Relaxed structures from a DFT study of an O vacancy near the interface of monoclinic HfO2(001) on amorphous SiO2

They can include metastable forms and reference structures, such as a clean host or a free molecule. Learned potentials proposed many of the starting structures, and made any amorphous part.

A reaction's end (H2Hf50O177Si39, charge +2), relaxed in r2SCAN:
268
Lattice="11.4649 0 0 0.1224 11.5557 0 0 0 26.6217" pbc="T T T"
O 0.521 4.077 0.041
O 10.461 1.839 0.094
O 2.863 8.643 0.079
O 7.93 8.834 0.143
O 3.416 11.316 0.072
O 1.168 6.731 0.207
O 6.118 4.154 0.288
O 2.761 2.288 0.507
O 9.648 5.285 0.546
O 0.571 9.302 0.5
O 7.428 0.259 0.621
Hf 5.658 11.405 0.661
O 5.457 7.027 0.765
Hf 3.543 6.785 0.911
Hf 9.985 9.008 0.97
Hf 0.756 2.237 1.198
Hf 7.747 4.482 1.187
Hf 4.682 3.186 1.346
Hf 9.116 0.763 1.378
Hf 2.373 10.108 1.515
Hf 0.127 5.578 1.568
Hf 6.819 7.993 1.694
O 1.154 0.312 1.765
O 8.278 2.675 1.8
O 3.603 4.917 1.759
O 5.881 9.751 1.933
O 10.618 7.348 2.014
O 5.454 1.463 2.368
O 10.109 10.679 2.412
O 0.901 3.774 2.538
O 7.723 6.136 2.46
O 3.279 8.376 2.56
O 10.787 1.75 2.733
O 3.837 10.993 2.743
O 6.276 4.011 2.796
O 1.66 6.28 2.836
O 8.603 8.647 2.762
O 3.524 2.87 3.213
O 10.317 5.115 3.245
O 8.102 0.521 3.291
O 1.235 9.746 3.269
O 5.865 7.566 3.528
Hf 0.194 0.01 3.642
Hf 7.142 2.271 3.637
Hf 2.616 4.631 3.687
Hf 9.504 6.957 3.713
Hf 4.797 9.39 3.704
Hf 3.943 1.077 4.005
Hf 10.856 3.348 4.141
Hf 6.322 5.606 4.096
Hf 1.766 7.951 4.104
Hf 8.658 10.279 4.114
O 1.924 0.808 4.395
O 8.83 3.037 4.494
O 4.325 5.401 4.521
O 11.223 7.578 4.564
O 6.635 9.929 4.563
O 5.875 1.292 5.044
O 1.295 3.649 5.098
O 10.53 10.55 5.052
O 8.156 5.935 5.15
O 3.657 8.255 5.159
O 11.142 1.469 5.338
H 5.798 7.603 5.344
O 4.344 10.759 5.314
O 6.569 3.817 5.378
O 2.031 6.092 5.431
O 8.955 8.375 5.42
O 3.601 2.085 5.888
O 1.38 8.981 5.917
O 10.475 4.38 5.959
O 5.92 6.883 5.998
O 8.261 11.254 5.968
Hf 6.246 11.083 6.242
Hf 1.589 1.75 6.282
Hf 8.475 4.019 6.339
Hf 10.882 8.629 6.348
Hf 3.813 6.362 6.407
Hf 9.911 0.408 6.72
Hf 5.301 2.792 6.734
Hf 3.11 9.666 6.741
Hf 0.739 5.051 6.796
Hf 7.857 7.292 6.856
O 2.177 11.462 7.041
O 8.957 2.215 7.116
H 6.797 9.075 7.136
O 4.433 4.612 7.171
O 11.306 6.863 7.246
O 6.203 1.092 7.657
O 1.661 3.362 7.706
O 10.895 10.269 7.653
O 8.616 5.634 7.772
O 4.017 7.96 7.769
O 0.109 1.288 7.941
O 4.927 10.462 7.87
O 7.033 3.641 7.997
O 2.433 5.926 8.046
O 9.341 8.191 8.046
O 8.849 0.09 8.533
O 4.27 2.452 8.535
O 2.033 9.309 8.509
O 11.166 4.709 8.635
O 6.677 7.029 8.617
Hf 7.927 1.879 8.919
Hf 1.103 11.125 8.887
Hf 3.325 4.228 9.005
Hf 5.65 8.773 8.991
Hf 10.263 6.509 9.118
Hf 4.718 0.608 9.288
Hf 0.175 2.89 9.388
Hf 9.404 9.843 9.38
Hf 7.102 5.197 9.477
Hf 2.501 7.569 9.492
O 2.733 0.246 9.653
O 7.388 9.545 9.653
O 9.649 2.446 9.862
O 5.105 4.884 9.883
O 0.552 7.093 9.944
O 6.604 0.838 10.246
O 11.287 10.138 10.21
O 2.042 3.184 10.304
O 8.98 5.38 10.404
O 4.463 7.737 10.395
O 0.481 0.995 10.54
O 7.345 3.294 10.543
O 5.131 10.232 10.502
O 2.853 5.614 10.656
O 9.714 7.926 10.729
O 4.335 1.62 11.052
O 2.135 8.831 11.125
O 8.979 10.94 11.132
O 11.267 3.858 11.267
Hf 2.328 1.21 11.539
O 6.728 6.101 11.512
Hf 9.232 3.615 11.618
Hf 7.063 10.467 11.592
Hf 4.72 5.891 11.683
Hf 0.129 8.245 11.749
Hf 6.144 2.189 11.814
Hf 10.769 11.536 11.847
Hf 3.882 9.464 11.934
Hf 1.561 4.592 12.068
O 7.499 8.742 12.306
O 3.048 11.142 12.342
Hf 8.422 7.027 12.403
O 5.017 3.848 12.509
O 1.48 6.865 12.593
O 10.993 9.83 12.713
O 9.651 1.657 12.791
O 2.554 2.881 12.847
O 7.233 0.659 12.87
O 4.028 7.681 13.002
O 0.725 0.652 13.129
O 7.621 3.062 13.056
O 9.354 4.941 13.098
O 5.481 10.505 13.08
O 10.496 7.064 13.176
O 3.292 5.376 13.306
O 4.79 1.578 13.595
Si 4.004 3.083 13.57
Si 2.73 6.876 13.623
Si 8.265 1.694 13.664
O 0.47 4.769 13.671
Si 10.587 5.58 13.966
Si 5.053 0.033 14.256
O 1.613 9.824 14.257
O 8.088 6.961 14.358
Si 0.865 11.302 14.47
O 10.813 11.059 15.037
O 3.873 3.477 15.081
O 2.309 7.415 15.086
O 3.95 10.995 15.079
O 8.223 1.667 15.28
O 6.164 0.246 15.387
Si 1.605 8.81 15.547
O 8.955 9.164 15.512
O 10.398 5.393 15.556
O 1.57 0.434 15.696
Si 8.243 7.709 15.773
O 11.513 8.663 15.93
Si 10.349 9.812 15.99
Si 6.904 1.387 16.251
Si 2.93 11.128 16.318
O 6.013 2.744 16.414
O 6.779 7.865 16.407
Si 4.617 3.585 16.505
O 4.787 5.169 16.748
O 2.431 9.616 16.696
O 9.079 6.969 16.975
Si 10.276 5.892 17.096
O 10.228 10.368 17.481
O 3.464 0.34 17.56
O 3.561 2.986 17.555
O 0.202 6.58 17.555
O 7.205 0.79 17.716
O 4.587 7.715 17.653
Si 6.096 8.326 17.785
Si 4.23 6.15 17.923
O 6.328 9.914 17.854
O 2.654 5.98 18.131
O 10.014 4.743 18.248
Si 3.102 1.694 18.393
O 1.523 1.684 18.694
Si 7.036 11.081 18.725
Si 1.239 6.379 18.776
Si 10.071 10.597 19.062
O 5.031 5.653 19.237
O 6.678 7.708 19.182
O 8.475 10.687 19.374
O 10.749 0.38 19.461
O 1.381 7.737 19.622
O 3.989 1.723 19.724
Si 10.73 4.405 19.701
O 0.673 5.207 19.732
Si 0.397 1.477 19.849
O 10.767 9.375 19.874
O 5.946 11.363 19.881
O 11.039 2.851 19.963
Si 6.177 6.44 20.052
O 7.424 5.476 20.347
Si 0.743 8.931 20.475
O 1.821 10.151 20.459
Si 4.83 0.768 20.709
O 9.829 4.862 20.972
O 1.192 1.027 21.215
O 5.862 1.685 21.537
O 5.481 6.817 21.482
Si 8.355 5.007 21.579
Si 2.196 11.257 21.597
O 3.806 11.546 21.59
O 5.233 4.177 21.965
O 0.537 8.493 22.032
O 7.764 3.585 22.159
Si 6.263 2.99 22.367
Si 5.037 5.681 22.543
O 8.311 6.159 22.752
O 1.694 10.622 23.035
O 3.541 5.799 23.084
Si 0.734 9.334 23.393
O 6.058 2.49 23.912
O 5.98 5.795 23.862
Si 7.373 6.557 24.023
O 10.765 9.792 23.977
O 10.093 0.688 24.329
O 7.103 8.122 24.302
O 11.215 2.98 24.401
O 1.689 4.691 24.355
Si 3.209 5.163 24.538
O 8.255 10.387 24.521
O 3.514 1.421 24.571
O 1.322 8.387 24.577
O 10.681 5.491 24.758
Si 9.786 10.75 24.802
Si 4.793 2.422 24.883
O 4.105 3.872 24.966
Si 0.314 4.353 25.046
Si 11.06 1.608 25.187
Si 7.257 9.382 25.311
O 8.104 5.98 25.373
O 1.097 1.076 25.673
O 3.45 6.219 25.689
O 5.92 10.158 25.748
Si 9.664 6.194 25.785
Si 2.734 1.089 25.952
O 10.114 7.706 26.018
Si 1.366 8.209 26.169
O 5.195 1.809 26.362
O 9.95 10.765 26.433

A reaction's end (H2Hf50O177Si39, charge +2), relaxed in r2SCAN:
268
Lattice="11.4649 0 0 0.1224 11.5557 0 0 0 26.6217" pbc="T T T"
O 0.53 4.084 0.04
O 10.466 1.847 0.1
O 2.878 8.658 0.077
O 7.957 8.857 0.131
O 3.427 11.331 0.081
O 1.186 6.742 0.213
O 6.135 4.182 0.295
O 2.772 2.304 0.513
O 9.655 5.298 0.543
O 0.585 9.315 0.503
O 7.433 0.285 0.619
O 5.493 7.077 0.684
Hf 5.663 11.421 0.687
Hf 3.59 6.81 0.888
Hf 10 9.023 0.965
Hf 0.766 2.241 1.2
Hf 7.752 4.512 1.213
Hf 9.116 0.778 1.385
Hf 4.696 3.217 1.35
Hf 2.387 10.111 1.525
Hf 0.145 5.584 1.563
Hf 6.839 8.008 1.674
O 1.168 0.317 1.775
O 8.286 2.695 1.814
O 3.623 4.956 1.764
O 10.637 7.358 2.008
O 5.937 9.78 1.973
O 5.458 1.491 2.36
O 10.116 10.7 2.414
O 0.921 3.777 2.537
O 7.753 6.181 2.462
O 3.286 8.374 2.564
O 10.798 1.756 2.736
O 3.868 10.985 2.731
O 6.297 4.061 2.814
O 8.62 8.67 2.754
O 1.645 6.282 2.859
O 3.523 2.888 3.205
O 10.332 5.108 3.235
O 8.081 0.522 3.299
O 1.245 9.75 3.28
O 5.837 7.559 3.452
Hf 0.189 0.005 3.64
Hf 7.151 2.324 3.625
Hf 2.623 4.651 3.693
Hf 9.521 6.958 3.687
Hf 4.822 9.357 3.725
Hf 3.922 1.087 3.972
Hf 10.881 3.351 4.14
Hf 1.776 7.947 4.119
Hf 8.646 10.284 4.11
Hf 6.319 5.709 4.154
O 1.922 0.815 4.389
O 8.867 3.001 4.497
O 4.343 5.382 4.524
O 11.235 7.571 4.569
O 6.637 9.89 4.64
O 5.852 1.323 5.005
O 1.319 3.645 5.1
O 8.247 5.856 5.117
O 10.507 10.534 5.054
O 3.662 8.262 5.172
O 11.152 1.446 5.343
O 4.323 10.779 5.298
O 6.602 3.77 5.381
O 2.082 6.093 5.442
O 8.94 8.325 5.405
O 3.609 2.07 5.89
O 1.379 8.982 5.935
O 10.508 4.349 5.974
O 6.008 6.72 6.043
O 8.24 11.25 5.985
Hf 6.202 11.228 6.164
Hf 1.599 1.741 6.281
Hf 8.501 3.962 6.327
Hf 10.867 8.605 6.343
Hf 3.938 6.383 6.383
Hf 9.918 0.385 6.723
Hf 5.292 2.831 6.738
H 6.843 9.059 6.728
Hf 3.122 9.655 6.739
Hf 0.782 5.056 6.791
Hf 7.855 7.119 6.765
O 8.965 2.182 7.129
O 2.203 11.456 7.054
O 4.409 4.593 7.191
O 11.305 6.849 7.247
H 7.304 9.265 7.304
O 6.195 1.12 7.655
O 1.666 3.353 7.711
O 10.899 10.245 7.657
O 8.636 5.567 7.771
O 4.062 7.96 7.787
O 5.034 10.401 7.834
O 0.115 1.27 7.941
O 7.031 3.628 8.006
O 9.313 8.168 8.021
O 2.45 5.933 8.061
O 8.859 0.071 8.54
O 4.26 2.438 8.55
O 2.058 9.291 8.518
O 11.186 4.708 8.646
O 6.71 7.054 8.624
Hf 7.926 1.861 8.921
Hf 1.104 11.106 8.886
Hf 3.309 4.22 9.011
Hf 10.25 6.496 9.104
Hf 5.587 8.71 9.084
Hf 4.713 0.597 9.278
Hf 0.17 2.882 9.384
Hf 9.404 9.806 9.373
Hf 7.087 5.185 9.475
Hf 2.472 7.542 9.498
O 7.36 9.566 9.568
O 2.74 0.211 9.66
O 9.643 2.437 9.863
O 5.094 4.881 9.888
O 0.536 7.091 9.946
O 6.594 0.815 10.242
O 11.287 10.118 10.211
O 2.03 3.161 10.312
O 8.965 5.375 10.408
O 4.434 7.703 10.44
O 0.479 0.973 10.532
O 7.335 3.278 10.544
O 5.104 10.205 10.524
O 2.838 5.588 10.674
O 9.701 7.921 10.717
O 4.334 1.593 11.049
O 2.123 8.82 11.144
O 8.966 10.903 11.127
O 11.255 3.841 11.271
Hf 2.321 1.192 11.534
O 6.711 6.067 11.522
Hf 9.222 3.603 11.618
Hf 7.046 10.462 11.573
Hf 4.704 5.856 11.707
Hf 6.136 2.172 11.814
Hf 0.118 8.235 11.754
Hf 10.756 11.519 11.835
Hf 3.857 9.451 11.976
Hf 1.548 4.566 12.078
O 7.445 8.703 12.225
Hf 8.408 7.008 12.382
O 3.052 11.141 12.371
O 5.001 3.822 12.514
O 1.465 6.846 12.599
O 10.973 9.818 12.715
O 9.64 1.641 12.783
O 7.227 0.641 12.862
O 2.544 2.853 12.854
O 4.012 7.659 13.029
O 0.713 0.632 13.114
O 7.609 3.045 13.058
O 9.334 4.93 13.1
O 5.487 10.484 13.089
O 10.481 7.049 13.163
O 3.272 5.353 13.321
O 4.784 1.553 13.599
Si 3.993 3.051 13.578
Si 2.709 6.853 13.636
Si 8.258 1.677 13.661
O 0.449 4.749 13.674
Si 10.57 5.57 13.964
O 1.604 9.803 14.25
Si 5.051 0.01 14.264
O 8.074 6.982 14.338
Si 0.861 11.288 14.459
O 10.812 11.057 15.036
O 3.869 3.458 15.084
O 2.282 7.394 15.097
O 3.956 10.957 15.089
O 8.219 1.651 15.277
O 6.161 0.236 15.393
Si 1.584 8.795 15.548
O 8.939 9.176 15.505
O 10.387 5.398 15.555
O 1.578 0.425 15.672
Si 8.229 7.72 15.76
O 11.49 8.655 15.92
Si 10.337 9.814 15.988
Si 6.902 1.379 16.254
Si 2.923 11.111 16.316
O 6.012 2.737 16.416
O 6.764 7.875 16.392
Si 4.614 3.575 16.508
O 4.779 5.16 16.749
O 2.406 9.606 16.696
O 9.062 6.975 16.962
Si 10.263 5.901 17.094
O 10.222 10.367 17.48
O 3.449 0.327 17.558
O 3.557 2.975 17.555
O 0.184 6.594 17.56
O 4.579 7.711 17.644
O 7.204 0.784 17.719
Si 6.086 8.324 17.777
Si 4.219 6.146 17.919
O 6.316 9.912 17.859
O 2.641 5.983 18.116
O 10.002 4.749 18.243
Si 3.092 1.683 18.392
O 1.512 1.681 18.69
Si 7.03 11.076 18.73
Si 1.23 6.382 18.773
Si 10.066 10.593 19.063
O 5.014 5.653 19.237
O 6.674 7.698 19.167
O 8.47 10.676 19.374
O 10.74 0.379 19.46
O 1.379 7.734 19.628
O 3.981 1.714 19.72
Si 10.722 4.406 19.695
O 0.668 5.202 19.722
Si 0.388 1.477 19.847
O 10.767 9.373 19.872
O 5.945 11.363 19.889
O 11.028 2.851 19.957
Si 6.17 6.436 20.045
O 7.415 5.469 20.338
Si 0.743 8.931 20.479
O 1.82 10.152 20.461
Si 4.826 0.77 20.713
O 9.824 4.87 20.965
O 1.185 1.029 21.211
O 5.856 1.697 21.533
O 5.481 6.825 21.475
Si 8.35 5.014 21.575
Si 2.191 11.261 21.599
O 3.801 11.551 21.595
O 5.24 4.188 21.973
O 0.535 8.497 22.037
O 7.767 3.591 22.158
Si 6.266 2.997 22.369
Si 5.042 5.694 22.544
O 8.305 6.174 22.738
O 1.688 10.63 23.036
O 3.542 5.807 23.077
Si 0.731 9.339 23.398
O 6.065 2.492 23.912
O 5.982 5.824 23.863
Si 7.379 6.583 24.017
O 10.759 9.796 23.979
O 10.109 0.697 24.328
O 1.698 4.682 24.349
O 7.112 8.149 24.293
O 11.214 2.989 24.405
Si 3.214 5.167 24.531
O 8.254 10.419 24.521
O 3.522 1.434 24.578
O 1.326 8.399 24.582
O 10.696 5.505 24.759
Si 9.789 10.764 24.803
Si 4.804 2.432 24.888
O 4.122 3.886 24.963
Si 0.321 4.36 25.045
Si 11.067 1.618 25.194
Si 7.263 9.404 25.311
O 8.119 6.008 25.36
O 1.106 1.093 25.684
O 3.447 6.229 25.677
Si 9.675 6.208 25.783
O 5.926 10.169 25.772
Si 2.747 1.103 25.961
O 10.135 7.717 26.02
Si 1.377 8.219 26.174
O 5.204 1.83 26.369
O 9.959 10.78 26.434

A reaction's end (H2Hf50O177Si39, charge +2), relaxed in HSE06:
268
Lattice="11.4649 0 0 0.1224 11.5557 0 0 0 26.6217" pbc="T T T"
O 0.518 4.086 0.047
O 10.476 1.841 0.103
O 2.866 8.652 0.074
O 7.942 8.843 0.117
O 3.432 11.333 0.086
O 1.19 6.74 0.221
O 6.142 4.165 0.326
O 2.776 2.303 0.522
O 9.628 5.294 0.537
O 0.577 9.306 0.491
O 7.446 0.278 0.619
Hf 5.683 11.421 0.653
O 5.444 7.058 0.765
Hf 3.534 6.779 0.891
Hf 9.994 9.007 0.951
Hf 0.771 2.251 1.201
Hf 7.749 4.493 1.251
Hf 9.123 0.787 1.39
Hf 4.702 3.203 1.379
Hf 2.36 10.116 1.504
Hf 0.12 5.585 1.573
Hf 6.817 8.02 1.669
O 1.171 0.323 1.769
O 8.293 2.679 1.834
O 3.603 4.925 1.763
O 5.874 9.777 1.947
O 10.622 7.355 2.017
O 5.459 1.466 2.38
O 10.14 10.7 2.415
O 0.904 3.784 2.542
O 7.727 6.187 2.471
O 3.253 8.363 2.55
O 10.816 1.753 2.739
O 8.616 8.682 2.74
O 6.309 4.034 2.839
O 1.641 6.275 2.846
O 3.809 10.979 2.76
O 3.542 2.874 3.23
O 10.311 5.109 3.23
O 8.101 0.511 3.292
O 1.245 9.747 3.271
O 5.886 7.612 3.507
Hf 0.242 0.025 3.646
Hf 7.153 2.295 3.667
Hf 2.615 4.637 3.695
Hf 9.489 6.95 3.697
Hf 4.701 9.336 3.667
Hf 3.965 1.073 4.009
Hf 1.722 7.931 4.131
Hf 8.784 10.31 4.075
Hf 10.869 3.351 4.155
Hf 6.312 5.696 4.175
O 1.954 0.804 4.41
O 8.861 3.011 4.513
O 4.329 5.402 4.498
O 11.195 7.573 4.582
O 6.692 9.785 4.572
H 6.839 8.838 4.71
O 5.895 1.243 5.04
O 10.564 10.558 5.05
O 1.314 3.639 5.103
O 8.217 5.904 5.136
O 3.609 8.261 5.143
O 11.169 1.461 5.34
O 4.43 10.712 5.303
O 6.6 3.762 5.383
O 2.066 6.083 5.426
O 8.91 8.375 5.392
O 3.629 2.049 5.894
O 1.354 8.968 5.937
O 8.264 11.238 5.931
O 10.502 4.371 5.963
O 5.975 6.687 6.039
Hf 1.608 1.748 6.29
Hf 8.493 4.014 6.343
Hf 6.256 11.108 6.304
Hf 3.926 6.374 6.377
Hf 10.847 8.607 6.368
Hf 9.912 0.413 6.73
Hf 5.31 2.802 6.747
Hf 3.102 9.651 6.738
Hf 0.776 5.06 6.8
Hf 7.768 7.241 6.825
O 2.188 11.452 7.041
O 8.969 2.21 7.132
H 6.761 9.077 7.101
O 4.396 4.57 7.162
O 11.312 6.853 7.249
O 10.883 10.266 7.649
O 6.207 1.081 7.664
O 1.666 3.355 7.712
O 8.592 5.621 7.775
O 4.04 7.977 7.75
O 0.118 1.276 7.939
O 4.929 10.478 7.882
O 7.035 3.621 8.004
O 2.462 5.929 8.045
O 9.337 8.18 8.028
O 8.837 0.081 8.516
O 4.283 2.444 8.546
O 2.047 9.304 8.507
O 11.176 4.707 8.629
O 6.692 7.049 8.655
Hf 7.933 1.875 8.93
Hf 1.104 11.114 8.884
Hf 3.325 4.223 9.001
Hf 5.64 8.769 8.999
Hf 10.25 6.503 9.101
Hf 4.704 0.607 9.308
Hf 0.173 2.891 9.39
Hf 9.393 9.823 9.371
Hf 7.101 5.196 9.479
Hf 2.49 7.552 9.484
O 7.375 9.57 9.639
O 2.725 0.248 9.659
O 9.65 2.437 9.869
O 5.103 4.888 9.878
O 0.543 7.093 9.938
O 11.276 10.142 10.197
O 6.593 0.847 10.253
O 2.034 3.185 10.309
O 8.977 5.374 10.399
O 4.447 7.737 10.39
O 0.481 0.99 10.54
O 7.351 3.292 10.545
O 5.127 10.225 10.51
O 2.851 5.608 10.654
O 9.71 7.923 10.715
O 4.327 1.618 11.061
O 2.127 8.818 11.121
O 8.975 10.933 11.123
O 11.263 3.855 11.259
Hf 2.322 1.21 11.543
O 6.723 6.095 11.51
Hf 9.232 3.612 11.615
Hf 7.06 10.469 11.589
Hf 4.715 5.893 11.674
Hf 0.124 8.237 11.739
Hf 6.137 2.196 11.819
Hf 10.764 11.528 11.838
Hf 3.868 9.461 11.933
Hf 1.556 4.59 12.064
O 7.486 8.738 12.291
O 3.034 11.135 12.334
Hf 8.412 7.026 12.404
O 5.012 3.853 12.507
O 1.471 6.853 12.59
O 11.001 9.826 12.7
O 9.64 1.647 12.789
O 7.222 0.662 12.869
O 2.551 2.882 12.851
O 4.018 7.67 12.99
O 0.709 0.64 13.133
O 7.622 3.058 13.051
O 9.338 4.947 13.089
O 5.471 10.511 13.079
O 10.486 7.058 13.167
O 3.284 5.369 13.298
O 4.792 1.592 13.589
Si 4 3.096 13.568
Si 2.723 6.867 13.614
Si 8.259 1.691 13.661
O 0.453 4.761 13.656
Si 10.575 5.575 13.955
Si 5.049 0.047 14.247
O 1.609 9.819 14.257
O 8.075 6.96 14.357
Si 0.846 11.285 14.468
O 10.8 11.029 15.04
O 3.886 3.483 15.079
O 2.314 7.415 15.074
O 3.935 11.04 15.068
O 8.213 1.669 15.275
O 6.155 0.256 15.381
O 10.396 5.379 15.543
Si 1.619 8.809 15.545
O 8.976 9.123 15.54
O 1.539 0.418 15.699
Si 8.236 7.683 15.781
O 11.538 8.661 15.955
Si 10.359 9.79 16.007
Si 6.9 1.389 16.249
Si 2.917 11.135 16.307
O 6.013 2.745 16.426
O 6.777 7.872 16.412
Si 4.618 3.584 16.509
O 2.46 9.613 16.679
O 4.777 5.165 16.761
O 9.046 6.907 16.974
Si 10.261 5.852 17.088
O 10.233 10.354 17.493
O 3.435 0.342 17.557
O 3.559 2.979 17.55
O 0.17 6.557 17.56
O 7.201 0.78 17.707
O 4.585 7.71 17.652
Si 6.09 8.32 17.789
Si 4.212 6.151 17.925
O 6.323 9.905 17.877
O 2.634 5.995 18.122
O 10.016 4.692 18.229
Si 3.092 1.695 18.392
O 1.517 1.7 18.703
Si 7.036 11.081 18.727
Si 1.215 6.365 18.772
Si 10.069 10.597 19.068
O 4.997 5.654 19.243
O 6.671 7.689 19.177
O 8.475 10.694 19.373
O 10.75 0.379 19.453
O 1.34 7.716 19.628
O 3.983 1.714 19.718
Si 10.722 4.381 19.691
O 0.663 5.183 19.721
Si 0.396 1.469 19.854
O 10.756 9.383 19.895
O 5.956 11.377 19.886
O 11.033 2.837 19.99
Si 6.158 6.428 20.043
O 7.394 5.448 20.328
Si 0.727 8.918 20.484
O 1.821 10.121 20.463
Si 4.825 0.768 20.706
O 9.808 4.859 20.942
O 1.192 1 21.209
O 5.84 1.691 21.546
O 5.473 6.818 21.472
Si 8.338 5 21.554
Si 2.198 11.234 21.59
O 3.804 11.532 21.576
O 5.239 4.183 21.985
O 0.524 8.484 22.04
O 7.761 3.582 22.152
Si 6.262 2.99 22.373
Si 5.037 5.691 22.541
O 8.296 6.169 22.707
O 1.702 10.605 23.029
O 3.538 5.798 23.076
Si 0.735 9.328 23.393
O 6.068 2.487 23.917
O 5.98 5.84 23.852
Si 7.382 6.59 23.984
O 10.775 9.8 23.983
O 10.122 0.694 24.338
O 7.121 8.156 24.263
O 11.218 2.987 24.412
O 1.701 4.673 24.362
Si 3.216 5.161 24.528
O 8.271 10.413 24.511
O 3.528 1.435 24.589
O 1.321 8.386 24.578
O 10.699 5.499 24.764
Si 9.8 10.762 24.803
Si 4.807 2.434 24.892
O 4.128 3.885 24.957
Si 0.322 4.357 25.051
Si 11.077 1.618 25.2
O 8.123 6.018 25.322
Si 7.272 9.4 25.288
O 1.117 1.105 25.692
O 3.449 6.219 25.675
O 5.941 10.173 25.743
Si 9.664 6.196 25.775
Si 2.757 1.11 25.972
O 10.134 7.699 26.028
Si 1.372 8.21 26.167
O 5.2 1.83 26.376
O 9.956 10.769 26.434
